Relaxed structures from a DFT study of the aqueous cleavage of the Ti-O bond of Ti(OH)2F-OTi(OH)3 (a cluster model of TiO2) by HF; 3 further explicit waters

They can include metastable forms and fragments. Learned potentials proposed many of the starting structures.

The reactants' complex (2 F, 12 H, 9 O and 2 Ti atoms, singlet), relaxed in B3LYP-D4 in a continuum of water:
25
pbc="F F F"
O 1.806 0.748 -0.525
Ti 0.462 0.199 -1.555
O -0.523 2.054 -1.617
O 0.852 0.367 -3.325
O -1.037 -0.412 -0.693
Ti -1.865 -0.891 0.825
O -1.699 0.5 2.018
O -1.088 -2.35 1.464
F -3.622 -1.225 0.506
F 1.268 -2.777 0.711
O 1.088 -1.797 -1.574
O -1.289 2.889 0.734
O 1.938 -0.471 1.817
H 1.892 0.368 0.408
H -0.071 2.772 -2.089
H 0.242 0.145 -4.049
H -1.377 0.402 2.928
H -0.137 -2.597 1.187
H -0.812 2.419 -0.718
H 1.181 -2.239 -0.652
H 1.908 -1.974 -2.062
H -1.411 2.069 1.273
H -0.585 3.385 1.179
H 1.163 -0.208 2.339
H 1.715 -1.375 1.471

The products' complex (2 F, 12 H, 9 O and 2 Ti atoms, singlet), relaxed in B3LYP-D4 in a continuum of water:
25
pbc="F F F"
O -0.664 1.502 -1.849
Ti 0.511 2.219 -0.611
O 2.156 1.625 -1.03
O 0.504 4.034 -0.602
O 0.02 1.515 1.005
Ti -1.638 -2.016 0.041
O -0.686 -2.249 1.541
O -0.716 -1.152 -1.269
F -3.449 -2.227 0.244
F -1.453 -3.69 -0.695
O 1.466 -0.641 1.785
O 2.029 -1.08 -0.847
O -2.18 -0.002 0.646
H -1.49 1.937 -2.113
H 2.265 0.637 -1.059
H -0.081 4.59 -0.062
H 0.119 -1.696 1.738
H -0.803 -0.196 -1.521
H 0.594 0.81 1.409
H 2.159 -0.712 2.459
H 1.885 -0.862 0.918
H 1.082 -1.239 -1.081
H 2.544 -1.773 -1.286
H -2.763 0.059 1.419
H -1.411 0.607 0.819

An intermediate (2 F, 12 H, 9 O and 2 Ti atoms, singlet), relaxed in B3LYP-D4 in a continuum of water:
25
pbc="F F F"
O -0.18 -3.554 -0.378
Ti -0.431 -1.764 -0.604
O 1.102 -1.031 -1.296
O -1.821 -1.355 -1.667
O -0.715 -0.918 0.998
Ti -0.494 0.672 1.813
O 0.541 1.831 0.917
O 1.337 -0.067 2.69
F -0.924 0.947 3.572
F -2.137 1.371 1.245
O 2.947 -0.887 0.765
O 0.426 1.597 -1.77
O -2.296 1.307 -1.487
H -0.807 -4.246 -0.646
H 0.999 -0.093 -1.597
H -2.124 -0.408 -1.704
H 0.583 1.818 -0.08
H 1.239 -0.784 3.337
H -2.377 1.429 -0.515
H 3.618 -0.222 0.547
H 2.354 -0.928 -0.024
H 0.749 2.273 -2.385
H 1.99 -0.391 1.997
H -0.558 1.594 -1.842
H -3.021 1.81 -1.887

An intermediate (2 F, 12 H, 9 O and 2 Ti atoms, singlet), relaxed in B3LYP-D4 in a continuum of water:
25
pbc="F F F"
O 1.227 -2.376 0.385
Ti 1.584 -0.905 -0.537
O 1.877 0.514 0.548
O 3.015 -1.1 -1.622
O 0.029 -0.467 -1.579
Ti -1.901 -0.082 -0.943
O -1.704 -0.224 0.705
O -1.295 1.848 -1.494
F -3.588 0.645 -1.197
F -2.394 -1.743 -1.587
O -0.936 -2.571 1.863
O 0.062 0.919 2.441
O 1.107 2.724 -0.938
H 0.446 -2.508 1.012
H 1.277 0.659 1.341
H 3.387 -1.955 -1.896
H 0.156 -0.399 -2.542
H -1.933 2.567 -1.365
H -0.376 2.207 -1.274
H -0.788 -2.421 2.81
H -1.316 -1.724 1.521
H 0.141 0.336 3.211
H -0.656 0.522 1.889
H 1.481 2.014 -0.364
H 1.099 3.523 -0.389
